Relaxed structures from a DFT study of the fcc Rh(111) / 3.6 Si atoms per nm² / fcc Rh(111) junction

They can include metastable forms and reference structures, such as a clean host or a free molecule. Learned potentials proposed many of the starting structures, and made any amorphous part.

The stack (Rh88Si2), relaxed in r2SCAN under constraints:
90
Lattice="8.0623 0 0 -4.0312 6.9822 0 0 0 33" pbc="T T F"
Rh 0 1.552 6.5
Rh 2.687 1.552 6.5
Rh 5.375 1.552 6.5
Rh -1.344 3.879 6.5
Rh 1.344 3.879 6.5
Rh 4.031 3.879 6.5
Rh -2.687 6.206 6.5
Rh 0 6.206 6.5
Rh 2.687 6.206 6.5
Rh 1.344 0.776 8.694
Rh 4.031 0.776 8.694
Rh 6.719 0.776 8.694
Rh 0 3.103 8.694
Rh 2.687 3.103 8.694
Rh 5.375 3.103 8.694
Rh -1.344 5.431 8.694
Rh 1.344 5.431 8.694
Rh 4.031 5.431 8.694
Rh 0 0 10.858
Rh 5.372 0 10.852
Rh -1.346 2.33 10.852
Rh 1.34 2.329 10.869
Rh 4.027 2.329 10.855
Rh -2.682 4.656 10.856
Rh 0.004 4.653 10.856
Rh 2.684 4.657 10.868
Rh -1.342 6.977 10.857
Rh 2.677 1.538 13.054
Rh -0.007 1.564 13.086
Rh 5.361 1.56 13.077
Rh -1.333 3.88 13.079
Rh 1.381 3.857 13.116
Rh 4.038 3.895 13.054
Rh -2.684 6.204 13.055
Rh 0.005 6.197 13.08
Rh 2.673 6.204 13.087
Si 1.249 2.23 15.234
Rh 3.816 2.452 15.245
Si 2.724 4.787 15.235
Rh 2.654 0.033 15.252
Rh 5.351 0.001 15.257
Rh 8.032 0.018 15.256
Rh -1.356 2.347 15.257
Rh 0.143 4.573 15.268
Rh 5.329 4.669 15.251
Rh 1.305 0.812 17.41
Rh 3.975 0.814 17.412
Rh 6.666 0.805 17.439
Rh -0.048 3.117 17.446
Rh 2.604 3.15 17.413
Rh 5.312 3.131 17.411
Rh -1.38 5.45 17.41
Rh 3.98 5.444 17.41
Rh 1.307 5.464 17.447
Rh -0.041 1.571 19.63
Rh 2.635 1.582 19.628
Rh 5.322 1.581 19.618
Rh -1.395 3.909 19.628
Rh 1.295 3.906 19.634
Rh 3.979 3.908 19.629
Rh -2.731 6.232 19.635
Rh -0.052 6.236 19.628
Rh 2.65 6.231 19.63
Rh 2.643 0.029 21.817
Rh 5.33 0.027 21.834
Rh 8.015 0.026 21.838
Rh 1.294 2.355 21.833
Rh 3.984 2.353 21.836
Rh 6.671 2.351 21.834
Rh -0.051 4.682 21.837
Rh 2.638 4.682 21.833
Rh 5.325 4.676 21.817
Rh 1.295 0.803 24.001
Rh 3.983 0.803 24.001
Rh 6.67 0.803 24.001
Rh -0.048 3.13 24.001
Rh 2.639 3.13 24.001
Rh 5.327 3.13 24.001
Rh -1.392 5.458 24.001
Rh 1.295 5.458 24.001
Rh 3.983 5.458 24.001
Rh -0.048 1.579 26.195
Rh 2.639 1.579 26.195
Rh 5.327 1.579 26.195
Rh -1.392 3.906 26.195
Rh 1.295 3.906 26.195
Rh 3.983 3.906 26.195
Rh -2.736 6.234 26.195
Rh -0.048 6.234 26.195
Rh 2.639 6.234 26.195

The stack (Rh88Si2), relaxed in r2SCAN under constraints:
90
Lattice="8.0623 0 0 -4.0312 6.9822 0 0 0 33" pbc="T T F"
Rh 0 1.552 6.5
Rh 2.687 1.552 6.5
Rh 5.375 1.552 6.5
Rh -1.344 3.879 6.5
Rh 1.344 3.879 6.5
Rh 4.031 3.879 6.5
Rh -2.687 6.206 6.5
Rh 0 6.206 6.5
Rh 2.687 6.206 6.5
Rh 1.344 0.776 8.694
Rh 4.031 0.776 8.694
Rh 6.719 0.776 8.694
Rh 0 3.103 8.694
Rh 2.687 3.103 8.694
Rh 5.375 3.103 8.694
Rh -1.344 5.431 8.694
Rh 1.344 5.431 8.694
Rh 4.031 5.431 8.694
Rh 2.686 0 10.862
Rh 1.342 2.328 10.858
Rh 4.03 2.327 10.862
Rh 6.717 2.321 10.878
Rh -2.687 4.653 10.857
Rh 0.004 4.657 10.878
Rh 2.691 4.655 10.861
Rh 1.345 6.981 10.859
Rh 4.032 6.978 10.861
Rh -0.003 1.554 13.068
Rh 2.686 1.552 13.061
Rh 5.371 1.553 13.066
Rh -1.339 3.877 13.06
Rh 1.34 3.881 13.067
Rh 4.042 3.876 13.066
Rh -2.68 6.199 13.065
Rh -0.004 6.209 13.067
Rh 2.684 6.209 13.077
Rh 2.7 3.108 15.25
Rh 1.345 0.762 15.25
Rh 3.997 0.794 15.278
Rh 6.705 0.776 15.285
Rh 0.012 3.095 15.285
Rh 5.372 3.09 15.285
Rh -1.334 5.439 15.285
Rh 1.336 5.441 15.283
Rh 4.027 5.433 15.257
Rh 1.53 2.221 17.427
Rh 6.72 2.314 17.444
Rh -2.669 4.646 17.44
Rh 2.712 4.629 17.438
Rh 0.014 4.661 17.444
Rh -3.996 6.974 17.439
Rh 5.204 0.099 17.45
Si 4.113 2.434 17.461
Si -1.393 6.859 17.461
Rh 0.059 1.525 19.616
Rh 2.773 1.503 19.575
Rh 5.43 1.54 19.642
Rh -1.292 3.85 19.64
Rh 1.397 3.843 19.616
Rh 4.065 3.85 19.608
Rh -2.646 6.192 19.609
Rh 0.037 6.165 19.642
Rh 2.722 6.188 19.618
Rh -1.29 2.301 21.839
Rh 1.396 2.298 21.838
Rh 4.076 2.302 21.827
Rh -2.639 4.627 21.837
Rh 0.05 4.622 21.839
Rh 2.733 4.628 21.843
Rh -3.985 6.957 21.843
Rh -1.299 6.956 21.826
Rh 1.388 6.957 21.84
Rh 1.392 0.748 24.001
Rh 4.08 0.748 24.001
Rh 6.767 0.748 24.001
Rh 0.048 3.076 24.001
Rh 2.736 3.076 24.001
Rh 5.423 3.076 24.001
Rh -1.295 5.403 24.001
Rh 1.392 5.403 24.001
Rh 4.08 5.403 24.001
Rh 0.048 1.524 26.195
Rh 2.736 1.524 26.195
Rh 5.423 1.524 26.195
Rh -1.295 3.852 26.195
Rh 1.392 3.852 26.195
Rh 4.08 3.852 26.195
Rh -2.639 6.179 26.195
Rh 0.048 6.179 26.195
Rh 2.736 6.179 26.195

The stack (Rh88Si2), relaxed in r2SCAN under constraints:
90
Lattice="8.0623 0 0 -4.0312 6.9822 0 0 0 33" pbc="T T F"
Rh 0 1.552 6.5
Rh 2.687 1.552 6.5
Rh 5.375 1.552 6.5
Rh -1.344 3.879 6.5
Rh 1.344 3.879 6.5
Rh 4.031 3.879 6.5
Rh -2.687 6.206 6.5
Rh 0 6.206 6.5
Rh 2.687 6.206 6.5
Rh 1.344 0.776 8.694
Rh 4.031 0.776 8.694
Rh 6.719 0.776 8.694
Rh 0 3.103 8.694
Rh 2.687 3.103 8.694
Rh 5.375 3.103 8.694
Rh -1.344 5.431 8.694
Rh 1.344 5.431 8.694
Rh 4.031 5.431 8.694
Rh 2.685 0.002 10.865
Rh 5.373 0.001 10.868
Rh 8.06 0.001 10.868
Rh -1.343 2.325 10.867
Rh 1.341 2.329 10.867
Rh 4.028 2.328 10.865
Rh -2.683 4.652 10.865
Rh 0.003 4.656 10.867
Rh 2.686 4.656 10.867
Rh -0.002 1.554 13.075
Rh 2.683 1.554 13.062
Rh 5.374 1.555 13.059
Rh -1.338 3.876 13.063
Rh 1.341 3.881 13.075
Rh 4.039 3.882 13.062
Rh -2.686 6.199 13.063
Rh -0.004 6.206 13.059
Rh 2.69 6.206 13.066
Rh 1.333 0.761 15.245
Rh 2.696 3.121 15.246
Rh 4.034 5.43 15.25
Rh 4.016 0.786 15.273
Rh 6.715 0.789 15.282
Rh 0.044 3.079 15.328
Rh 5.387 3.105 15.272
Rh -1.34 5.421 15.272
Rh 1.331 5.428 15.282
Si -0.11 1.459 17.441
Rh 5.36 1.571 17.448
Rh 2.443 1.693 17.44
Rh 3.982 3.892 17.447
Si 1.368 4.021 17.441
Rh -2.722 6.244 17.447
Rh -0.026 6.21 17.447
Rh 2.659 6.222 17.448
Rh -1.216 3.806 17.462
Rh 2.631 0.038 19.609
Rh 5.32 0.031 19.634
Rh 8.024 0.035 19.607
Rh 6.673 2.341 19.637
Rh 1.267 2.371 19.626
Rh 3.97 2.356 19.608
Rh -0.035 4.686 19.637
Rh 2.638 4.669 19.607
Rh 5.339 4.675 19.61
Rh 1.293 0.806 21.837
Rh 3.981 0.804 21.825
Rh 6.676 0.798 21.834
Rh -0.051 3.132 21.838
Rh 2.636 3.131 21.837
Rh 5.324 3.132 21.835
Rh -1.395 5.46 21.835
Rh 1.303 5.456 21.834
Rh 3.986 5.457 21.843
Rh -0.048 1.58 24.003
Rh 2.64 1.58 24.003
Rh 5.327 1.58 24.003
Rh -1.392 3.907 24.003
Rh 1.296 3.907 24.003
Rh 3.983 3.907 24.003
Rh -2.735 6.234 24.003
Rh -0.048 6.234 24.003
Rh 2.64 6.234 24.003
Rh 2.64 0.028 26.197
Rh 5.327 0.028 26.197
Rh 8.014 0.028 26.197
Rh 1.296 2.355 26.197
Rh 3.983 2.355 26.197
Rh 6.671 2.355 26.197
Rh -0.048 4.683 26.197
Rh 2.64 4.683 26.197
Rh 5.327 4.683 26.197

The stack (Rh88Si2), relaxed in r2SCAN under constraints:
90
Lattice="8.0623 0 0 -4.0312 6.9822 0 0 0 33" pbc="T T F"
Rh 0 1.552 6.5
Rh 2.687 1.552 6.5
Rh 5.375 1.552 6.5
Rh -1.344 3.879 6.5
Rh 1.344 3.879 6.5
Rh 4.031 3.879 6.5
Rh -2.687 6.206 6.5
Rh 0 6.206 6.5
Rh 2.687 6.206 6.5
Rh 1.344 0.776 8.694
Rh 4.031 0.776 8.694
Rh 6.719 0.776 8.694
Rh 0 3.103 8.694
Rh 2.687 3.103 8.694
Rh 5.375 3.103 8.694
Rh -1.344 5.431 8.694
Rh 1.344 5.431 8.694
Rh 4.031 5.431 8.694
Rh 5.379 0.002 10.862
Rh -1.34 2.33 10.86
Rh 1.339 2.322 10.862
Rh 4.035 2.329 10.872
Rh -2.683 4.656 10.861
Rh 0.003 4.656 10.858
Rh 2.691 4.657 10.863
Rh -1.35 6.98 10.862
Rh 4.028 6.981 10.854
Rh -0.008 1.56 13.087
Rh 2.695 1.555 13.061
Rh 5.385 1.562 13.087
Rh -1.312 3.896 13.078
Rh 1.343 3.866 13.057
Rh 4.046 3.882 13.087
Rh -2.684 6.195 13.087
Rh -0.011 6.211 13.057
Rh 2.676 6.2 13.089
Si 0.054 2.976 15.25
Rh 1.138 5.312 15.247
Si -1.427 5.543 15.249
Rh 4.009 0.749 15.251
Rh 1.326 0.766 15.252
Rh 6.706 0.784 15.254
Rh 2.655 3.096 15.251
Rh 5.555 3.208 15.259
Rh 4.032 5.418 15.253
Rh 1.304 2.322 17.417
Rh 4.01 2.318 17.413
Rh -0.067 4.619 17.424
Rh 2.639 4.635 17.418
Rh -1.371 6.955 17.418
Rh 1.301 6.954 17.419
Rh 3.991 6.962 17.446
Rh 6.697 2.304 17.452
Rh 5.341 4.651 17.452
Rh -0.024 1.536 19.635
Rh 2.659 1.536 19.64
Rh 5.336 1.531 19.631
Rh -1.38 3.861 19.641
Rh 1.306 3.859 19.634
Rh 3.993 3.858 19.631
Rh -2.715 6.196 19.635
Rh -0.039 6.186 19.633
Rh 2.648 6.186 19.622
Rh 1.311 0.76 21.842
Rh 4.002 0.756 21.824
Rh 6.688 0.759 21.838
Rh -0.036 3.086 21.838
Rh 2.652 3.092 21.823
Rh 5.338 3.085 21.841
Rh -1.379 5.413 21.838
Rh 1.311 5.415 21.84
Rh 3.998 5.417 21.838
Rh 1.31 2.311 24.005
Rh 3.997 2.311 24.005
Rh 6.685 2.311 24.005
Rh -0.034 4.638 24.005
Rh 2.654 4.638 24.005
Rh 5.341 4.638 24.005
Rh -1.378 6.965 24.005
Rh 1.31 6.965 24.005
Rh 3.997 6.965 24.005
Rh -0.034 1.535 26.2
Rh 2.654 1.535 26.2
Rh 5.341 1.535 26.2
Rh -1.378 3.862 26.2
Rh 1.31 3.862 26.2
Rh 3.997 3.862 26.2
Rh -2.721 6.19 26.2
Rh -0.034 6.19 26.2
Rh 2.654 6.19 26.2

The stack (Rh88Si2), relaxed in r2SCAN under constraints:
90
Lattice="8.0623 0 0 -4.0312 6.9822 0 0 0 33" pbc="T T F"
Rh 0 1.552 6.5
Rh 2.687 1.552 6.5
Rh 5.375 1.552 6.5
Rh -1.344 3.879 6.5
Rh 1.344 3.879 6.5
Rh 4.031 3.879 6.5
Rh -2.687 6.206 6.5
Rh 0 6.206 6.5
Rh 2.687 6.206 6.5
Rh 1.344 0.776 8.694
Rh 4.031 0.776 8.694
Rh 6.719 0.776 8.694
Rh 0 3.103 8.694
Rh 2.687 3.103 8.694
Rh 5.375 3.103 8.694
Rh -1.344 5.431 8.694
Rh 1.344 5.431 8.694
Rh 4.031 5.431 8.694
Rh -0.001 0 10.86
Rh 5.372 0.001 10.852
Rh -1.346 2.33 10.852
Rh 1.34 2.329 10.87
Rh 4.028 2.329 10.854
Rh -2.682 4.656 10.856
Rh 0.003 4.653 10.856
Rh 2.684 4.657 10.87
Rh -1.342 6.977 10.857
Rh 2.676 1.537 13.055
Rh -0.007 1.565 13.09
Rh 5.361 1.56 13.075
Rh -1.333 3.883 13.08
Rh 1.382 3.857 13.116
Rh 4.039 3.895 13.055
Rh -2.684 6.204 13.055
Rh 0.003 6.196 13.08
Rh 2.672 6.204 13.091
Rh 2.652 0.032 15.249
Si 1.256 2.231 15.239
Rh 3.843 2.435 15.23
Rh 5.328 4.669 15.249
Si 2.726 4.78 15.239
Rh 8.031 0.019 15.251
Rh -1.355 2.348 15.252
Rh 0.15 4.568 15.267
Rh 1.319 6.981 15.252
Rh 1.299 0.815 17.404
Rh 3.967 0.821 17.416
Rh 6.655 0.812 17.438
Rh -0.069 3.121 17.443
Rh 5.302 3.136 17.416
Rh 2.58 3.165 17.354
Rh -1.391 5.457 17.419
Rh 1.295 5.482 17.443
Rh 3.975 5.45 17.404
Rh 2.631 0.036 19.632
Rh 5.313 0.043 19.627
Rh 8.001 0.035 19.621
Rh 1.286 2.361 19.613
Rh 3.965 2.365 19.626
Rh 6.651 2.359 19.628
Rh -0.056 4.687 19.629
Rh 2.63 4.687 19.612
Rh 5.315 4.686 19.633
Rh -0.059 1.585 21.822
Rh 2.624 1.587 21.823
Rh 5.311 1.59 21.823
Rh -1.401 3.914 21.825
Rh 1.286 3.912 21.823
Rh 3.97 3.916 21.823
Rh -2.747 6.241 21.822
Rh -0.058 6.24 21.824
Rh 2.629 6.24 21.821
Rh 1.284 0.811 23.994
Rh 3.971 0.811 23.994
Rh 6.658 0.811 23.994
Rh -0.06 3.138 23.994
Rh 2.627 3.138 23.994
Rh 5.315 3.138 23.994
Rh -1.404 5.466 23.994
Rh 1.284 5.466 23.994
Rh 3.971 5.466 23.994
Rh 2.627 0.035 26.189
Rh 5.315 0.035 26.189
Rh 8.002 0.035 26.189
Rh 1.284 2.363 26.189
Rh 3.971 2.363 26.189
Rh 6.658 2.363 26.189
Rh -0.06 4.69 26.189
Rh 2.627 4.69 26.189
Rh 5.315 4.69 26.189

The stack (Rh88Si2), relaxed in r2SCAN under constraints:
90
Lattice="8.0623 0 0 -4.0312 6.9822 0 0 0 33" pbc="T T F"
Rh 0 1.552 6.5
Rh 2.687 1.552 6.5
Rh 5.375 1.552 6.5
Rh -1.344 3.879 6.5
Rh 1.344 3.879 6.5
Rh 4.031 3.879 6.5
Rh -2.687 6.206 6.5
Rh 0 6.206 6.5
Rh 2.687 6.206 6.5
Rh 1.344 0.776 8.694
Rh 4.031 0.776 8.694
Rh 6.719 0.776 8.694
Rh 0 3.103 8.694
Rh 2.687 3.103 8.694
Rh 5.375 3.103 8.694
Rh -1.344 5.431 8.694
Rh 1.344 5.431 8.694
Rh 4.031 5.431 8.694
Rh 2.687 0 10.859
Rh 8.06 -0.001 10.851
Rh 1.343 2.329 10.851
Rh 4.028 2.33 10.87
Rh 6.715 2.329 10.854
Rh 0.005 4.655 10.855
Rh 2.692 4.652 10.857
Rh 5.371 4.655 10.869
Rh 1.345 6.977 10.856
Rh 5.365 1.538 13.054
Rh -0.011 1.559 13.073
Rh 2.681 1.564 13.085
Rh -1.336 3.894 13.054
Rh 1.354 3.881 13.077
Rh 4.071 3.856 13.137
Rh -2.701 6.204 13.086
Rh 0.004 6.204 13.052
Rh 2.691 6.198 13.077
Si 3.94 2.235 15.234
Rh 6.532 2.435 15.238
Si -2.653 4.781 15.235
Rh 2.656 0.018 15.255
Rh 5.338 0.034 15.252
Rh 1.334 2.347 15.256
Rh 2.806 4.587 15.27
Rh -0.049 4.671 15.252
Rh 4.009 6.981 15.257
Rh 1.288 0.807 17.427
Rh 3.99 0.817 17.402
Rh 6.658 0.818 17.401
Rh -0.068 3.133 17.401
Rh 2.636 3.116 17.435
Rh 5.274 3.158 17.367
Rh -1.401 5.443 17.401
Rh 1.302 5.453 17.404
Rh 3.994 5.466 17.436
Rh -0.053 1.583 19.61
Rh 2.643 1.572 19.627
Rh 5.324 1.588 19.627
Rh -1.4 3.906 19.628
Rh 1.292 3.909 19.625
Rh 3.98 3.909 19.629
Rh -2.726 6.237 19.627
Rh -0.047 6.235 19.64
Rh 2.637 6.238 19.626
Rh 1.293 0.805 21.837
Rh 3.987 0.802 21.834
Rh 6.669 0.802 21.832
Rh -0.048 3.132 21.832
Rh 2.637 3.129 21.836
Rh 5.324 3.132 21.834
Rh -1.39 5.454 21.834
Rh 1.296 5.458 21.831
Rh 3.983 5.461 21.836
Rh 2.64 0.028 23.997
Rh 5.327 0.028 23.997
Rh 8.014 0.028 23.997
Rh 1.296 2.355 23.997
Rh 3.983 2.355 23.997
Rh 6.671 2.355 23.997
Rh -0.048 4.682 23.997
Rh 2.64 4.682 23.997
Rh 5.327 4.682 23.997
Rh -0.048 1.579 26.192
Rh 2.64 1.579 26.192
Rh 5.327 1.579 26.192
Rh -1.392 3.907 26.192
Rh 1.296 3.907 26.192
Rh 3.983 3.907 26.192
Rh -2.735 6.234 26.192
Rh -0.048 6.234 26.192
Rh 2.64 6.234 26.192

The stack (Rh88Si2), relaxed in r2SCAN under constraints:
90
Lattice="8.0623 0 0 -4.0312 6.9822 0 0 0 33" pbc="T T F"
Rh 0 1.552 6.5
Rh 2.687 1.552 6.5
Rh 5.375 1.552 6.5
Rh -1.344 3.879 6.5
Rh 1.344 3.879 6.5
Rh 4.031 3.879 6.5
Rh -2.687 6.206 6.5
Rh 0 6.206 6.5
Rh 2.687 6.206 6.5
Rh 1.344 0.776 8.694
Rh 4.031 0.776 8.694
Rh 6.719 0.776 8.694
Rh 0 3.103 8.694
Rh 2.687 3.103 8.694
Rh 5.375 3.103 8.694
Rh -1.344 5.431 8.694
Rh 1.344 5.431 8.694
Rh 4.031 5.431 8.694
Rh -1.342 2.327 10.86
Rh 1.343 2.327 10.863
Rh 4.03 2.331 10.863
Rh -2.687 4.654 10.862
Rh 0 4.653 10.86
Rh 2.689 4.654 10.854
Rh -4.03 6.981 10.854
Rh -1.348 6.98 10.863
Rh 1.347 6.979 10.885
Rh 2.693 1.548 13.071
Rh -0.003 1.563 13.079
Rh 5.371 1.55 13.063
Rh -1.328 3.869 13.089
Rh 1.331 3.875 13.08
Rh 4.033 3.888 13.072
Rh -2.694 6.201 13.073
Rh 0 6.21 13.062
Rh 2.694 6.203 13.069
Si 0.012 3.096 15.239
Rh 1.322 0.812 15.259
Rh 4.034 0.772 15.263
Rh 6.729 0.813 15.263
Rh 2.646 3.106 15.259
Rh 5.404 3.117 15.261
Rh -1.34 5.394 15.265
Rh 1.32 5.404 15.265
Rh 4.052 5.418 15.264
Rh 5.364 0.011 17.42
Rh -1.352 2.375 17.417
Rh 1.308 2.351 17.419
Rh 4.046 2.361 17.418
Rh -0.039 4.645 17.422
Rh 2.719 4.659 17.425
Rh -1.362 6.954 17.42
Rh 4.043 6.957 17.425
Si 5.355 4.671 17.462
Rh -0.001 1.56 19.623
Rh 2.671 1.562 19.626
Rh 5.366 1.555 19.628
Rh -1.366 3.894 19.597
Rh 1.337 3.878 19.624
Rh 4.033 3.888 19.6
Rh -2.693 6.203 19.6
Rh -0.006 6.215 19.628
Rh 2.671 6.217 19.613
Rh 2.682 0.007 21.829
Rh 5.365 0.008 21.828
Rh 8.053 0.003 21.831
Rh 1.334 2.335 21.837
Rh 4.024 2.332 21.829
Rh 6.708 2.336 21.829
Rh -0.01 4.663 21.83
Rh 2.681 4.665 21.831
Rh 5.364 4.663 21.824
Rh 1.335 0.783 23.993
Rh 4.022 0.783 23.993
Rh 6.71 0.783 23.993
Rh -0.009 3.11 23.993
Rh 2.678 3.11 23.993
Rh 5.366 3.11 23.993
Rh -1.353 5.438 23.993
Rh 1.335 5.438 23.993
Rh 4.022 5.438 23.993
Rh -0.009 1.559 26.187
Rh 2.678 1.559 26.187
Rh 5.366 1.559 26.187
Rh -1.353 3.886 26.187
Rh 1.335 3.886 26.187
Rh 4.022 3.886 26.187
Rh -2.697 6.214 26.187
Rh -0.009 6.214 26.187
Rh 2.678 6.214 26.187

The stack (Rh88Si2), relaxed in r2SCAN under constraints:
90
Lattice="8.0623 0 0 -4.0312 6.9822 0 0 0 33" pbc="T T F"
Rh 0 1.552 6.5
Rh 2.687 1.552 6.5
Rh 5.375 1.552 6.5
Rh -1.344 3.879 6.5
Rh 1.344 3.879 6.5
Rh 4.031 3.879 6.5
Rh -2.687 6.206 6.5
Rh 0 6.206 6.5
Rh 2.687 6.206 6.5
Rh 1.344 0.776 8.694
Rh 4.031 0.776 8.694
Rh 6.719 0.776 8.694
Rh 0 3.103 8.694
Rh 2.687 3.103 8.694
Rh 5.375 3.103 8.694
Rh -1.344 5.431 8.694
Rh 1.344 5.431 8.694
Rh 4.031 5.431 8.694
Rh -0.001 0.001 10.865
Rh 2.688 0.001 10.865
Rh 1.344 2.331 10.863
Rh 4.033 2.329 10.856
Rh 6.717 2.329 10.856
Rh -2.687 4.656 10.851
Rh -0.003 4.656 10.857
Rh 2.69 4.656 10.857
Rh 1.344 6.981 10.865
Rh 5.375 1.54 13.065
Rh 0 1.56 13.054
Rh 2.688 1.56 13.054
Rh -1.352 3.875 13.056
Rh 1.344 3.884 13.056
Rh 4.039 3.875 13.056
Rh -2.687 6.215 13.065
Rh 0.002 6.216 13.074
Rh 2.685 6.216 13.074
Rh -0.022 4.664 15.247
Rh 2.71 4.664 15.247
Rh 2.706 0.019 15.295
Rh 8.044 0.019 15.295
Rh 4.04 2.327 15.282
Rh 6.71 2.327 15.282
Rh 1.344 2.352 15.281
Rh -2.687 4.663 15.256
Rh 1.344 6.923 15.383
Rh -0.009 1.587 17.438
Rh 2.697 1.587 17.438
Rh -1.329 3.947 17.43
Rh 4.016 3.947 17.43
Rh 1.344 4.138 17.415
Rh -2.687 6.252 17.433
Rh 5.375 1.45 17.463
Si -0.124 6.268 17.454
Si 2.812 6.268 17.454
Rh 1.344 0.862 19.634
Rh 4.015 0.855 19.631
Rh 6.735 0.855 19.631
Rh 0.008 3.192 19.606
Rh 2.68 3.192 19.606
Rh 5.375 3.172 19.614
Rh -1.334 5.502 19.597
Rh 4.022 5.502 19.597
Rh 1.344 5.556 19.57
Rh 0.003 1.637 21.831
Rh 2.684 1.637 21.831
Rh 5.375 1.631 21.835
Rh -1.342 3.958 21.835
Rh 1.344 3.964 21.83
Rh 4.03 3.958 21.835
Rh -2.687 6.288 21.828
Rh 0 6.285 21.818
Rh 2.688 6.285 21.818
Rh 0 0.082 23.993
Rh 2.688 0.082 23.993
Rh 5.375 0.082 23.993
Rh -1.344 2.41 23.993
Rh 1.344 2.41 23.993
Rh 4.031 2.41 23.993
Rh -2.687 4.737 23.993
Rh 0 4.737 23.993
Rh 2.688 4.737 23.993
Rh 1.344 0.858 26.187
Rh 4.031 0.858 26.187
Rh 6.719 0.858 26.187
Rh 0 3.185 26.187
Rh 2.688 3.185 26.187
Rh 5.375 3.185 26.187
Rh -1.344 5.513 26.187
Rh 1.344 5.513 26.187
Rh 4.031 5.513 26.187

The stack (Rh88Si2), relaxed in r2SCAN under constraints:
90
Lattice="8.0623 0 0 -4.0312 6.9822 0 0 0 33" pbc="T T F"
Rh 0 1.552 6.5
Rh 2.687 1.552 6.5
Rh 5.375 1.552 6.5
Rh -1.344 3.879 6.5
Rh 1.344 3.879 6.5
Rh 4.031 3.879 6.5
Rh -2.687 6.206 6.5
Rh 0 6.206 6.5
Rh 2.687 6.206 6.5
Rh 1.344 0.776 8.694
Rh 4.031 0.776 8.694
Rh 6.719 0.776 8.694
Rh 0 3.103 8.694
Rh 2.687 3.103 8.694
Rh 5.375 3.103 8.694
Rh -1.344 5.431 8.694
Rh 1.344 5.431 8.694
Rh 4.031 5.431 8.694
Rh -1.344 2.329 10.869
Rh 1.344 2.329 10.869
Rh 4.031 2.331 10.862
Rh -2.69 4.657 10.86
Rh 0 4.655 10.869
Rh 2.689 4.657 10.86
Rh -1.347 6.98 10.862
Rh 1.346 6.98 10.862
Rh 4.031 6.977 10.859
Rh 2.69 1.55 13.054
Rh 5.372 1.55 13.054
Rh 0 1.563 13.079
Rh -1.327 3.869 13.089
Rh 1.327 3.869 13.089
Rh 4.031 3.887 13.062
Rh -2.693 6.208 13.07
Rh 0 6.209 13.064
Rh 2.693 6.208 13.07
Si 0 3.086 15.239
Rh 4.031 0.748 15.274
Rh 1.332 0.822 15.255
Rh 6.73 0.822 15.255
Rh 2.661 3.093 15.251
Rh 5.401 3.093 15.251
Rh -1.304 5.414 15.264
Rh 1.304 5.414 15.263
Rh 4.031 5.425 15.251
Rh 2.706 1.516 17.432
Rh 5.356 1.516 17.432
Rh 0 1.581 17.416
Rh -1.31 3.896 17.401
Rh 1.31 3.896 17.401
Rh 4.031 3.886 17.408
Rh -2.648 6.202 17.411
Rh 2.648 6.202 17.411
Si 0 6.221 17.461
Rh 0 0.007 19.615
Rh -1.339 2.328 19.61
Rh 1.339 2.328 19.61
Rh 4.031 2.341 19.611
Rh 0 4.673 19.58
Rh 2.693 4.657 19.617
Rh 5.369 4.657 19.617
Rh -1.338 6.977 19.596
Rh 1.338 6.977 19.596
Rh 0 1.556 21.827
Rh 2.691 1.553 21.824
Rh 5.371 1.553 21.824
Rh -1.343 3.883 21.819
Rh 1.343 3.883 21.819
Rh 4.031 3.884 21.819
Rh -2.689 6.206 21.821
Rh 0 6.21 21.814
Rh 2.688 6.206 21.821
Rh 1.344 0.779 23.985
Rh 4.031 0.779 23.985
Rh 6.718 0.779 23.985
Rh 0 3.106 23.985
Rh 2.687 3.106 23.985
Rh 5.375 3.106 23.985
Rh -1.344 5.434 23.985
Rh 1.344 5.434 23.985
Rh 4.031 5.434 23.985
Rh 0 0.003 26.179
Rh 2.687 0.003 26.179
Rh 5.375 0.003 26.179
Rh -1.344 2.331 26.179
Rh 1.344 2.331 26.179
Rh 4.031 2.331 26.179
Rh -2.688 4.658 26.179
Rh 0 4.658 26.179
Rh 2.687 4.658 26.179
